Relaxed structures from a DFT study of a vacancy of S beside a vacancy of S in the same plane in free-standing monolayer GeS (puckered)

They can include metastable forms and reference structures, such as a clean host or a free molecule. Learned potentials proposed many of the starting structures, and made any amorphous part.

A slab (Ge50S48, charge -1, net moment 1 μB), relaxed in HSE06:
98
Lattice="17.7165 0 0 0 23.2662 0 0 0 19" pbc="T T F"
Ge 7.242 23.01 7.985
Ge 0.135 0.001 8.088
Ge 0.006 4.597 8.15
Ge 14.047 4.696 8.198
Ge 3.557 18.552 8.238
S 5.43 21.43 8.15
Ge 10.726 23.116 8.161
Ge 3.809 23.243 8.151
Ge 14.287 23.16 8.16
S 15.867 3.106 8.318
Ge 6.892 4.481 8.323
Ge 10.51 4.57 8.262
Ge 0.042 18.549 8.297
Ge 10.709 18.529 8.34
Ge 7.153 18.562 8.319
Ge 3.381 4.383 8.353
Ge 3.521 9.232 8.403
Ge 7.016 9.206 8.412
Ge 10.544 9.241 8.407
Ge 14.112 9.273 8.384
Ge 17.703 9.262 8.383
Ge 0.003 13.906 8.413
Ge 3.551 13.916 8.405
Ge 7.088 13.928 8.422
Ge 10.629 13.923 8.443
Ge 14.175 13.907 8.432
Ge 14.234 18.544 8.353
S 9.014 21.441 8.439
S 1.936 21.667 8.415
S 8.749 2.94 8.5
S 12.341 3.006 8.468
S 12.517 21.551 8.531
S 16.083 21.629 8.517
S 1.549 2.846 8.609
S 5.163 2.836 8.563
S 15.895 7.673 8.626
S 1.794 16.927 8.624
S 5.352 16.969 8.621
S 1.742 7.649 8.675
S 5.255 7.6 8.705
S 8.789 7.61 8.692
S 12.333 7.655 8.662
S 1.776 12.305 8.716
S 5.319 12.316 8.728
S 8.852 12.319 8.739
S 12.393 12.304 8.735
S 15.943 12.294 8.722
S 8.92 16.937 8.666
S 12.476 16.922 8.69
S 15.993 16.935 8.665
S 7.019 0.414 10.257
Ge 0.897 1.234 10.312
S 10.641 0.623 10.427
S 14.299 0.709 10.416
Ge 4.711 1.281 10.416
Ge 16.166 2.219 10.47
S 14.112 5.258 10.527
S 17.631 5.258 10.489
S 0.089 19.355 10.543
S 3.584 19.388 10.467
Ge 5.325 21.077 10.485
S 3.447 5.176 10.635
S 6.996 5.178 10.626
S 10.554 5.215 10.577
S 10.719 19.294 10.604
S 14.276 19.332 10.617
S 7.12 19.353 10.568
Ge 8.688 2.085 10.737
Ge 12.427 2.245 10.743
S 14.145 9.948 10.688
S 3.524 9.963 10.698
S 7.053 9.952 10.701
S 10.59 9.951 10.702
S 17.697 9.954 10.685
S 0.029 14.648 10.693
S 14.209 14.637 10.715
S 3.565 14.677 10.676
S 7.097 14.691 10.695
S 10.652 14.659 10.724
Ge 1.851 21.055 10.667
Ge 8.922 20.927 10.783
Ge 12.486 20.923 10.847
Ge 16.062 20.977 10.799
Ge 1.705 6.795 10.935
Ge 12.329 6.824 10.917
Ge 15.899 6.851 10.884
Ge 1.794 16.29 10.927
Ge 5.327 16.319 10.924
Ge 5.213 6.76 10.972
Ge 8.759 6.782 10.952
Ge 1.755 11.562 10.998
Ge 5.294 11.566 11.009
Ge 8.822 11.557 11.015
Ge 12.374 11.55 11.009
Ge 15.927 11.552 11
Ge 8.884 16.296 10.964
Ge 12.444 16.26 10.987
Ge 15.983 16.265 10.964

A slab (Ge50S48, charge -2), relaxed in r2SCAN+rVV10:
98
Lattice="17.6653 0 0 0 23.0312 0 0 0 19" pbc="T T F"
Ge 7.204 22.82 7.923
S 5.423 21.195 8.01
Ge 3.743 22.95 7.976
Ge 0.165 23.002 7.956
Ge 17.591 4.599 8.127
Ge 3.552 18.341 8.147
S 1.93 21.315 8.091
Ge 10.693 22.886 8.086
Ge 14.265 22.947 8.089
Ge 3.342 4.365 8.248
Ge 14.042 4.638 8.227
Ge 0.028 18.365 8.223
Ge 6.844 4.405 8.293
Ge 10.513 4.519 8.263
Ge 7.128 18.342 8.252
Ge 10.667 18.34 8.294
Ge 14.188 18.377 8.323
S 8.961 21.229 8.35
S 1.517 2.874 8.425
S 8.729 2.898 8.449
S 15.825 3.066 8.446
Ge 3.5 9.161 8.434
Ge 17.632 9.194 8.435
Ge 3.533 13.786 8.423
Ge 17.655 13.779 8.443
S 12.469 21.305 8.418
S 16.044 21.38 8.406
S 5.095 2.782 8.485
S 12.322 2.958 8.474
Ge 6.991 9.128 8.452
Ge 10.501 9.174 8.46
Ge 14.068 9.209 8.454
Ge 7.065 13.8 8.453
Ge 10.597 13.793 8.487
Ge 14.124 13.782 8.481
S 1.779 16.732 8.558
S 5.342 16.74 8.568
S 8.892 16.729 8.638
S 15.931 16.749 8.638
S 5.231 7.528 8.714
S 8.754 7.53 8.718
S 1.724 7.587 8.692
S 12.286 7.602 8.699
S 15.84 7.61 8.687
S 12.434 16.747 8.675
S 1.76 12.181 8.752
S 5.299 12.19 8.76
S 8.822 12.192 8.788
S 12.351 12.175 8.797
S 15.885 12.17 8.781
Ge 0.844 1.19 10.125
S 6.955 0.417 10.196
S 14.264 0.614 10.347
Ge 4.511 1.185 10.282
S 3.556 19.196 10.344
Ge 5.266 20.878 10.344
S 10.602 0.57 10.362
S 0.107 19.19 10.442
Ge 1.84 20.978 10.37
S 17.595 5.187 10.508
S 10.668 19.118 10.538
S 7.08 19.154 10.483
S 3.421 5.076 10.582
S 6.953 5.067 10.607
S 10.519 5.132 10.589
S 14.053 5.214 10.563
S 14.232 19.167 10.573
Ge 8.662 2.031 10.678
Ge 12.454 2.126 10.733
Ge 16.132 2.262 10.694
S 3.507 9.862 10.742
S 17.643 9.859 10.749
S 0.027 14.535 10.711
S 3.544 14.552 10.685
S 7.068 14.557 10.723
Ge 8.865 20.741 10.695
Ge 12.444 20.765 10.747
Ge 16.047 20.827 10.688
S 7.022 9.846 10.753
S 10.544 9.848 10.768
S 14.095 9.851 10.771
S 10.617 14.535 10.761
S 14.162 14.523 10.755
Ge 1.713 6.704 10.948
Ge 15.859 6.762 10.943
Ge 1.787 16.193 10.88
Ge 5.302 16.203 10.888
Ge 15.937 16.166 10.948
Ge 5.173 6.642 10.967
Ge 8.712 6.669 10.965
Ge 12.278 6.756 10.951
Ge 1.749 11.468 11.041
Ge 5.27 11.465 11.045
Ge 8.846 16.177 10.952
Ge 12.399 16.155 10.985
Ge 12.323 11.45 11.077
Ge 8.781 11.456 11.067
Ge 15.877 11.456 11.065

A slab (Ge50S48, charge -2), relaxed in r2SCAN+rVV10:
98
Lattice="17.6653 0 0 0 23.0312 0 0 0 19" pbc="T T F"
Ge 0.102 22.781 7.637
S 1.834 21.156 7.947
Ge 14.236 22.988 8.226
Ge 0.07 18.352 8.331
Ge 3.661 18.38 8.376
Ge 14.218 18.397 8.444
S 15.982 21.344 8.417
Ge 10.684 22.988 8.401
Ge 0.066 4.624 8.469
Ge 14.08 4.713 8.538
Ge 7.116 0.131 8.642
Ge 0.058 13.804 8.633
Ge 7.137 18.542 8.621
Ge 10.687 18.482 8.553
S 12.48 21.374 8.617
S 1.578 2.839 8.748
S 15.874 3.144 8.67
Ge 3.529 4.292 8.682
Ge 6.885 4.37 8.686
Ge 10.491 4.534 8.658
Ge 0.052 9.219 8.712
Ge 3.584 9.185 8.747
Ge 14.127 9.231 8.725
Ge 3.609 13.822 8.674
Ge 14.169 13.834 8.681
Ge 7.118 13.861 8.739
Ge 10.627 13.862 8.728
S 1.865 16.786 8.728
S 8.921 21.394 8.691
S 5.326 21.509 8.695
Ge 3.414 23.023 8.683
S 12.373 3.027 8.788
Ge 7.054 9.157 8.776
Ge 10.556 9.208 8.766
S 15.977 16.769 8.788
S 5.411 16.842 8.906
S 12.45 16.817 8.856
S 8.89 16.9 8.918
S 8.788 2.885 8.959
S 1.804 7.622 9.02
S 12.345 7.636 9.02
S 15.912 7.647 8.984
S 1.834 12.222 8.991
S 5.369 12.24 9.049
S 12.387 12.249 9.033
S 15.938 12.222 8.988
S 5.223 2.807 9.134
S 5.302 7.56 9.064
S 8.824 7.58 9.073
S 8.869 12.257 9.075
Ge 0.537 0.953 9.845
Ge 1.873 20.872 10.23
S 14.366 0.622 10.51
S 0.125 19.229 10.56
S 3.525 19.281 10.591
S 10.788 0.571 10.707
S 14.314 19.217 10.688
Ge 16.063 20.882 10.75
S 0.003 5.225 10.842
S 10.734 19.214 10.789
S 7.178 0.412 10.944
Ge 16.185 2.21 10.86
S 14.133 5.257 10.877
S 0.079 14.597 10.89
S 3.585 14.609 10.935
S 14.209 14.6 10.945
S 7.109 19.304 10.868
Ge 12.566 2.148 11.012
S 3.48 5.156 10.996
S 7.045 5.168 11.013
S 10.598 5.201 10.971
S 0.034 9.939 11.01
S 3.567 9.936 11.047
S 14.157 9.938 11.023
S 7.126 14.643 11.009
S 10.661 14.65 10.989
Ge 12.51 20.815 10.951
Ge 8.905 20.947 11.026
Ge 5.283 20.969 10.962
S 7.086 9.92 11.073
S 10.617 9.932 11.062
Ge 15.986 16.227 11.111
Ge 1.827 16.25 11.069
Ge 2.433 0.024 11.217
Ge 8.845 2.012 11.217
Ge 15.935 6.81 11.244
Ge 5.342 16.243 11.207
Ge 8.896 16.289 11.221
Ge 12.457 16.258 11.171
Ge 5.255 6.713 11.348
Ge 1.771 6.775 11.294
Ge 8.791 6.755 11.346
Ge 12.357 6.812 11.282
Ge 1.806 11.542 11.297
Ge 5.331 11.533 11.346
Ge 12.389 11.541 11.324
Ge 15.938 11.544 11.287
Ge 8.847 11.529 11.363

A slab (Ge50S48), relaxed in r2SCAN+rVV10:
98
Lattice="17.6653 0 0 0 23.0312 0 0 0 19" pbc="T T F"
Ge 1.767 21.957 7.516
Ge 0.131 4.495 7.788
Ge 3.402 4.495 7.789
Ge 7.036 4.531 7.848
Ge 14.161 4.531 7.847
Ge 10.598 4.486 7.864
S 5.252 2.922 7.973
S 15.945 2.923 7.972
Ge 10.599 9.125 8.004
Ge 3.537 9.189 7.983
Ge 7.074 9.157 7.988
Ge 14.124 9.157 7.987
Ge 17.661 9.19 7.982
Ge 7.012 22.927 7.998
Ge 14.185 22.925 7.996
Ge 10.598 22.97 8.01
S 8.806 2.887 8.148
S 12.392 2.887 8.147
Ge 3.539 13.788 8.121
Ge 7.073 13.8 8.102
Ge 10.599 13.815 8.102
Ge 14.124 13.8 8.102
Ge 17.659 13.788 8.121
S 1.766 2.895 8.231
S 1.766 7.597 8.229
S 5.301 7.568 8.235
S 15.897 7.568 8.235
Ge 0.055 18.384 8.194
Ge 3.478 18.383 8.193
Ge 7.031 18.462 8.183
Ge 10.599 18.482 8.173
Ge 14.166 18.463 8.182
S 8.826 7.518 8.261
S 12.372 7.518 8.26
S 1.766 12.185 8.383
S 5.313 12.187 8.381
S 8.844 12.198 8.379
S 12.353 12.199 8.378
S 15.885 12.187 8.381
S 8.809 21.362 8.381
S 12.388 21.362 8.38
S 1.767 16.739 8.498
S 5.28 16.828 8.475
S 15.918 16.829 8.474
S 8.816 16.879 8.469
S 12.382 16.879 8.469
S 5.138 21.416 8.459
S 16.059 21.415 8.456
Ge 3.587 0.224 8.686
Ge 17.609 0.223 8.683
S 1.764 22.152 9.961
Ge 4.868 2.021 10.145
Ge 16.331 2.02 10.143
S 0.001 5.196 10.134
S 3.531 5.196 10.135
S 6.926 0.725 10.222
S 14.272 0.724 10.22
S 7.018 5.133 10.163
S 10.599 5.142 10.175
S 14.179 5.133 10.162
S 10.599 0.715 10.263
S 3.54 9.824 10.313
S 7.078 9.813 10.306
S 10.599 9.798 10.313
S 14.12 9.813 10.306
S 17.657 9.824 10.313
S 3.547 14.434 10.446
S 17.651 14.434 10.446
S 7.076 14.483 10.412
S 10.599 14.517 10.409
S 14.121 14.483 10.411
Ge 8.763 2.329 10.474
Ge 12.435 2.329 10.472
Ge 8.8 6.723 10.527
Ge 12.398 6.723 10.527
Ge 1.766 6.767 10.509
Ge 5.263 6.773 10.513
Ge 15.934 6.773 10.512
S 3.55 19.036 10.524
S 17.647 19.035 10.524
S 7.034 19.18 10.485
S 10.599 19.186 10.474
S 14.165 19.18 10.484
Ge 1.766 11.408 10.666
Ge 5.311 11.409 10.662
Ge 8.839 11.405 10.656
Ge 12.358 11.406 10.655
Ge 15.886 11.409 10.662
Ge 8.826 16.105 10.747
Ge 12.372 16.105 10.747
Ge 8.82 20.806 10.71
Ge 12.378 20.806 10.71
Ge 1.766 16.006 10.791
Ge 5.3 16.055 10.768
Ge 15.897 16.056 10.767
Ge 5.256 20.758 10.764
Ge 15.942 20.759 10.762
Ge 1.766 20.226 11.484

A slab (Ge50S48), relaxed in HSE06:
98
Lattice="17.7165 0 0 0 23.2662 0 0 0 19" pbc="T T F"
Ge 1.769 22.236 7.49
Ge 3.409 4.529 7.748
Ge 0.136 4.53 7.751
Ge 7.054 4.548 7.804
Ge 10.632 4.5 7.824
Ge 14.209 4.549 7.806
Ge 7.097 9.246 7.944
Ge 14.165 9.245 7.946
Ge 3.546 9.28 7.944
Ge 17.714 9.279 7.946
S 5.259 2.946 7.955
S 16.002 2.948 7.96
Ge 10.631 9.209 7.955
Ge 7.02 23.158 8.016
Ge 10.631 23.201 8.025
Ge 14.242 23.152 8.02
S 8.829 2.909 8.125
S 12.434 2.908 8.127
Ge 3.548 13.936 8.124
Ge 7.093 13.946 8.096
Ge 14.166 13.947 8.099
Ge 17.711 13.936 8.125
Ge 10.63 13.96 8.093
S 1.773 2.943 8.221
S 8.853 7.604 8.213
S 12.409 7.604 8.215
S 1.772 7.687 8.196
S 5.318 7.661 8.193
S 15.944 7.66 8.196
Ge 0.053 18.569 8.249
Ge 3.488 18.567 8.241
Ge 7.05 18.654 8.205
Ge 10.629 18.684 8.202
Ge 14.208 18.655 8.212
S 1.771 12.33 8.374
S 5.327 12.333 8.367
S 8.869 12.344 8.362
S 12.391 12.344 8.363
S 15.932 12.333 8.369
S 8.831 21.597 8.404
S 12.429 21.595 8.408
S 1.77 16.923 8.541
S 5.294 17.017 8.505
S 15.963 17.018 8.51
S 8.842 17.077 8.491
S 12.416 17.077 8.494
S 16.122 21.646 8.497
S 5.137 21.652 8.489
Ge 3.59 0.22 8.715
Ge 17.663 0.219 8.716
S 1.767 22.346 9.954
Ge 4.881 2.064 10.134
Ge 16.38 2.062 10.137
S 7.044 5.201 10.106
S 10.631 5.198 10.12
S 14.219 5.199 10.109
S 0 5.267 10.087
S 3.547 5.268 10.084
S 6.937 0.758 10.223
S 14.324 0.757 10.227
S 10.63 0.747 10.264
S 3.553 9.931 10.27
S 7.101 9.92 10.258
S 10.63 9.905 10.26
S 14.16 9.92 10.26
S 17.708 9.931 10.271
S 3.56 14.581 10.448
S 7.099 14.638 10.404
S 14.159 14.637 10.407
S 10.629 14.674 10.397
Ge 8.786 2.363 10.453
Ge 12.475 2.363 10.455
Ge 1.774 6.833 10.467
Ge 5.283 6.84 10.461
Ge 8.83 6.784 10.47
Ge 12.433 6.783 10.472
Ge 15.98 6.838 10.464
S 17.7 14.582 10.45
S 7.055 19.396 10.499
S 10.628 19.405 10.495
S 14.202 19.393 10.507
Ge 1.772 11.51 10.64
Ge 5.329 11.511 10.632
Ge 8.867 11.506 10.623
Ge 12.393 11.506 10.624
Ge 15.931 11.51 10.634
S 3.566 19.237 10.568
S 17.692 19.232 10.578
Ge 8.844 21.025 10.727
Ge 12.413 21.023 10.731
Ge 1.772 16.144 10.817
Ge 5.317 16.202 10.782
Ge 15.942 16.201 10.786
Ge 8.852 16.256 10.754
Ge 12.405 16.256 10.756
Ge 5.272 20.966 10.789
Ge 15.985 20.961 10.798
Ge 1.772 20.441 11.51

A slab (Ge50S48, charge +2), relaxed in HSE06:
98
Lattice="17.7165 0 0 0 23.2662 0 0 0 19" pbc="T T F"
Ge 0.138 4.599 7.545
S 15.986 3.128 7.617
Ge 14.134 4.733 7.747
Ge 10.603 4.576 7.874
Ge 14.344 23.069 7.921
Ge 10.737 0.003 7.975
Ge 7.08 0.069 7.998
Ge 7.001 4.501 7.99
Ge 14.133 9.25 8.033
Ge 0.145 23.108 8
S 12.46 3.013 8.069
Ge 3.461 4.508 8.078
Ge 7.085 9.189 8.074
Ge 10.576 9.2 8.057
Ge 3.579 9.262 8.078
Ge 17.714 9.295 8.055
Ge 3.472 18.433 8.114
S 8.836 2.921 8.209
Ge 3.551 13.852 8.207
Ge 7.078 13.869 8.21
Ge 10.592 13.907 8.202
Ge 14.135 13.913 8.188
Ge 17.7 13.884 8.203
Ge 7.006 18.65 8.247
Ge 14.167 18.624 8.231
S 5.02 21.837 8.196
S 5.207 2.845 8.324
S 8.834 7.54 8.339
S 5.304 7.584 8.345
S 12.374 7.601 8.287
S 15.941 7.64 8.286
S 1.778 7.663 8.302
Ge 0.044 18.541 8.257
Ge 10.594 18.704 8.268
S 16.118 21.486 8.414
S 12.477 21.626 8.407
S 8.854 21.726 8.355
S 1.637 2.938 8.506
S 5.321 12.248 8.506
S 1.762 12.265 8.489
S 8.848 12.276 8.508
S 12.364 12.303 8.496
S 15.908 12.294 8.485
S 1.758 16.859 8.562
S 5.308 16.987 8.572
S 15.951 17.009 8.558
S 12.351 17.079 8.596
S 8.78 17.145 8.671
Ge 16.62 1.722 9.359
S 17.669 5.277 9.926
Ge 3.958 23.14 9.885
S 1.729 22.59 9.974
S 14.563 0.87 10.087
S 14.19 5.21 10.106
S 10.794 0.804 10.237
S 10.64 5.164 10.207
S 7.101 0.712 10.32
S 7.047 5.169 10.29
S 3.512 5.271 10.33
Ge 12.649 2.449 10.388
S 7.087 9.843 10.396
S 10.614 9.844 10.378
S 3.534 9.863 10.407
S 14.147 9.865 10.357
S 17.691 9.891 10.377
S 3.5 19.305 10.428
Ge 5.083 20.938 10.367
Ge 8.962 2.37 10.535
Ge 12.4 6.793 10.547
Ge 15.867 6.861 10.534
S 3.55 14.538 10.528
S 7.072 14.597 10.523
S 14.137 14.646 10.489
S 17.691 14.571 10.522
S 10.592 14.66 10.507
S 14.19 19.399 10.525
S 10.586 19.542 10.536
Ge 5.217 2.143 10.577
Ge 8.855 6.768 10.609
Ge 1.74 6.887 10.551
Ge 5.328 6.86 10.629
S 17.71 19.265 10.589
S 6.947 19.681 10.557
Ge 0.661 3.06 10.729
Ge 15.905 11.483 10.749
Ge 8.894 21.269 10.703
Ge 5.325 11.447 10.782
Ge 8.852 11.443 10.774
Ge 1.76 11.476 10.764
Ge 12.37 11.456 10.756
Ge 15.985 20.967 10.765
Ge 12.455 21.073 10.758
Ge 1.77 16.119 10.868
Ge 5.291 16.153 10.877
Ge 8.815 16.206 10.925
Ge 15.931 16.208 10.853
Ge 12.373 16.254 10.865
Ge 1.738 20.592 11.455

A slab (Ge50S48, charge +1, net moment 1 μB), relaxed in HSE06:
98
Lattice="17.7165 0 0 0 23.2662 0 0 0 19" pbc="T T F"
Ge 0.108 4.65 7.542
S 15.94 3.191 7.605
Ge 14.077 4.768 7.759
Ge 10.561 4.593 7.907
Ge 0.061 23.114 7.94
Ge 7.002 4.514 8.013
Ge 14.27 23.056 7.96
S 12.42 3.043 8.103
Ge 3.479 4.511 8.058
Ge 0.013 9.329 8.073
Ge 3.582 9.308 8.102
Ge 7.083 9.26 8.097
Ge 10.584 9.279 8.077
Ge 14.151 9.302 8.05
Ge 10.641 23.202 8.11
Ge 0.022 13.927 8.23
Ge 7.092 13.93 8.236
Ge 10.636 13.936 8.212
Ge 14.183 13.93 8.193
Ge 14.214 18.608 8.25
Ge 7.014 23.216 8.246
S 5.219 2.869 8.349
S 8.824 2.947 8.288
S 8.839 7.625 8.347
S 1.787 7.698 8.311
S 12.378 7.675 8.294
S 15.951 7.68 8.289
Ge 3.568 13.926 8.259
Ge 0.096 18.599 8.327
Ge 7.093 18.611 8.324
Ge 10.654 18.608 8.26
S 1.612 2.97 8.443
S 5.31 7.642 8.357
Ge 3.54 18.591 8.365
S 16.056 21.491 8.42
S 1.791 12.308 8.507
S 5.33 12.305 8.526
S 8.866 12.322 8.503
S 12.41 12.315 8.479
S 15.957 12.314 8.479
S 12.431 21.603 8.488
S 5.314 17.006 8.641
S 8.873 17.002 8.57
S 12.435 17.008 8.571
S 16.013 17.027 8.578
S 8.835 21.644 8.58
S 1.815 16.953 8.663
S 5.12 21.749 8.726
Ge 16.576 1.736 9.309
S 17.663 5.288 9.926
S 1.627 22.621 9.851
S 14.531 0.901 10.095
S 14.173 5.263 10.111
S 10.634 5.25 10.224
Ge 3.863 23.118 10.177
S 10.776 0.832 10.33
S 7.049 5.241 10.301
S 3.509 5.291 10.312
Ge 12.611 2.465 10.421
S 3.548 9.91 10.427
S 7.098 9.907 10.415
S 10.63 9.912 10.395
S 14.174 9.906 10.372
S 17.713 9.922 10.392
S 7.093 0.8 10.495
Ge 1.739 6.89 10.548
Ge 15.872 6.884 10.529
S 0.007 14.589 10.545
S 7.111 14.623 10.542
S 10.654 14.63 10.515
S 14.198 14.628 10.495
S 14.223 19.365 10.545
Ge 5.144 2.178 10.619
Ge 8.943 2.417 10.628
Ge 8.847 6.843 10.614
Ge 5.313 6.892 10.633
Ge 12.397 6.861 10.551
S 3.57 14.575 10.578
S 0.014 19.328 10.638
S 7.145 19.294 10.625
S 10.676 19.349 10.559
Ge 0.658 3.031 10.666
Ge 12.403 11.514 10.745
Ge 15.937 11.523 10.745
S 3.537 19.323 10.685
Ge 1.775 11.518 10.775
Ge 5.333 11.508 10.794
Ge 8.865 11.517 10.771
Ge 12.428 16.232 10.848
Ge 12.442 20.968 10.812
Ge 15.982 20.985 10.772
Ge 1.792 16.16 10.934
Ge 5.331 16.195 10.918
Ge 8.885 16.236 10.856
Ge 15.969 16.218 10.86
Ge 8.898 20.945 10.881
Ge 5.325 20.858 10.996
Ge 1.755 20.74 11.458

A slab (Ge50S48), relaxed in HSE06:
98
Lattice="17.7165 0 0 0 23.2662 0 0 0 19" pbc="T T F"
Ge 0.162 22.81 7.76
Ge 7.224 22.982 8.138
Ge 3.827 0.012 8.337
Ge 10.702 23.127 8.331
Ge 0.029 4.638 8.388
S 5.402 21.425 8.367
Ge 14.28 23.171 8.363
Ge 6.949 4.572 8.496
Ge 10.498 4.614 8.463
Ge 14.028 4.681 8.461
Ge 0.059 18.481 8.51
Ge 3.539 18.503 8.458
Ge 7.144 18.534 8.509
Ge 10.71 18.501 8.534
Ge 14.229 18.503 8.537
Ge 3.422 4.474 8.606
Ge 3.519 9.218 8.635
Ge 7.013 9.19 8.611
Ge 10.554 9.223 8.594
Ge 17.714 9.245 8.629
Ge 14.128 9.25 8.603
Ge 0.002 13.856 8.637
Ge 3.55 13.87 8.626
Ge 7.089 13.881 8.625
Ge 10.631 13.877 8.647
Ge 14.178 13.857 8.641
S 9.008 21.435 8.61
S 16.031 21.516 8.641
S 1.555 2.817 8.664
S 5.193 2.93 8.667
S 8.754 2.975 8.67
S 12.326 3.026 8.68
S 15.905 3.044 8.67
S 12.517 21.589 8.731
S 12.347 7.617 8.846
S 5.342 16.946 8.843
S 1.75 7.621 8.927
S 5.249 7.569 8.911
S 8.793 7.596 8.882
S 15.911 7.642 8.859
S 8.854 12.271 8.95
S 1.796 16.866 8.86
S 8.917 16.924 8.88
S 12.474 16.896 8.915
S 15.995 16.908 8.885
S 1.96 21.771 8.888
S 15.943 12.243 8.95
S 1.776 12.259 8.951
S 5.321 12.271 8.951
S 12.395 12.258 8.952
Ge 17.651 1.376 9.53
S 7.005 0.447 10.399
Ge 4.764 1.365 10.52
S 10.6 0.631 10.603
S 14.27 0.724 10.645
S 17.666 5.219 10.725
S 3.59 19.346 10.704
Ge 5.332 21.053 10.71
S 7.014 5.181 10.823
S 10.55 5.22 10.788
S 14.102 5.25 10.759
S 0.079 19.296 10.775
S 10.72 19.309 10.793
S 14.28 19.348 10.802
S 7.115 19.357 10.756
Ge 8.662 2.118 10.91
S 3.474 5.146 10.887
S 3.532 9.927 10.933
S 7.055 9.902 10.909
S 10.599 9.896 10.898
S 14.144 9.898 10.911
S 17.7 9.917 10.931
S 0.021 14.599 10.922
S 3.572 14.628 10.904
S 10.648 14.621 10.931
S 14.205 14.596 10.926
S 7.101 14.656 10.898
Ge 12.373 2.225 10.96
Ge 8.92 20.933 10.964
Ge 16.072 20.946 10.974
Ge 15.919 2.482 11.051
Ge 12.307 6.842 11.117
Ge 15.917 6.836 11.111
Ge 1.838 20.915 11.11
Ge 12.48 20.936 11.053
Ge 1.731 6.783 11.187
Ge 5.245 6.762 11.188
Ge 8.764 6.802 11.157
Ge 1.762 11.531 11.24
Ge 5.308 11.531 11.237
Ge 8.83 11.504 11.226
Ge 12.372 11.505 11.23
Ge 15.92 11.515 11.235
Ge 1.794 16.227 11.171
Ge 12.438 16.216 11.213
Ge 15.976 16.216 11.194
Ge 5.33 16.275 11.152
Ge 8.884 16.259 11.181

A slab (Ge50S48), relaxed in HSE06:
98
Lattice="17.7165 0 0 0 23.2662 0 0 0 19" pbc="T T F"
Ge 0.111 4.583 7.807
S 15.942 3.129 7.859
Ge 17.691 23.091 7.918
Ge 14.087 4.716 8.013
Ge 7.139 23.026 8.034
Ge 14.243 23.031 8.043
Ge 10.531 4.601 8.132
Ge 10.675 23.109 8.112
Ge 6.974 4.586 8.215
Ge 3.722 0.138 8.342
S 12.388 3.03 8.273
Ge 3.457 4.523 8.29
S 5.285 21.511 8.345
S 5.221 2.959 8.434
S 8.778 2.978 8.396
Ge 3.56 9.303 8.416
Ge 7.065 9.265 8.407
Ge 10.585 9.279 8.398
Ge 14.139 9.279 8.386
Ge 17.711 9.309 8.407
Ge 0.06 18.524 8.424
Ge 10.665 18.539 8.423
Ge 14.199 18.516 8.406
Ge 3.501 18.576 8.416
Ge 7.097 18.599 8.433
S 16.008 21.432 8.403
Ge 0.005 13.915 8.51
Ge 3.553 13.922 8.516
Ge 7.081 13.929 8.506
Ge 10.624 13.93 8.512
Ge 14.172 13.915 8.498
S 8.941 21.472 8.485
S 12.455 21.53 8.54
S 8.831 7.645 8.644
S 1.771 7.692 8.632
S 12.366 7.659 8.613
S 15.935 7.66 8.619
S 1.609 2.924 8.716
S 5.292 7.65 8.656
S 1.778 12.303 8.8
S 5.319 12.307 8.812
S 8.851 12.319 8.803
S 12.394 12.306 8.79
S 15.943 12.297 8.786
S 1.791 16.902 8.798
S 12.431 16.921 8.786
S 15.986 16.941 8.765
S 5.302 17.011 8.775
S 8.867 16.973 8.784
S 1.782 22.115 9.117
Ge 16.586 1.622 9.531
S 14.475 0.804 10.219
S 17.654 5.234 10.193
S 7.024 0.541 10.279
S 10.696 0.712 10.344
Ge 4.815 1.544 10.396
S 14.15 5.177 10.373
S 7.045 5.219 10.542
S 10.6 5.184 10.469
Ge 12.523 2.33 10.558
S 3.508 5.239 10.579
Ge 8.747 2.194 10.669
S 3.537 9.923 10.736
S 7.08 9.915 10.724
S 10.615 9.917 10.714
S 14.16 9.904 10.699
S 17.704 9.924 10.717
S 0.024 19.334 10.686
S 10.677 19.349 10.681
S 3.539 19.42 10.656
S 7.079 19.428 10.677
S 14.233 19.356 10.664
Ge 5.287 21.12 10.679
Ge 1.744 6.817 10.849
Ge 12.37 6.764 10.84
Ge 15.849 6.788 10.83
S 0.006 14.615 10.805
S 3.562 14.638 10.805
S 10.631 14.647 10.803
S 14.19 14.627 10.789
S 7.082 14.678 10.787
Ge 8.892 21.001 10.841
Ge 16.005 20.99 10.761
Ge 0.623 2.968 10.92
Ge 5.303 6.834 10.921
Ge 8.83 6.791 10.893
Ge 12.451 20.963 10.882
Ge 1.765 11.531 11.068
Ge 5.319 11.525 11.081
Ge 8.847 11.523 11.068
Ge 12.39 11.516 11.054
Ge 15.924 11.524 11.052
Ge 1.78 16.237 11.092
Ge 12.419 16.247 11.081
Ge 15.962 16.244 11.071
Ge 5.31 16.294 11.07
Ge 8.865 16.283 11.075
Ge 1.757 20.936 11.193
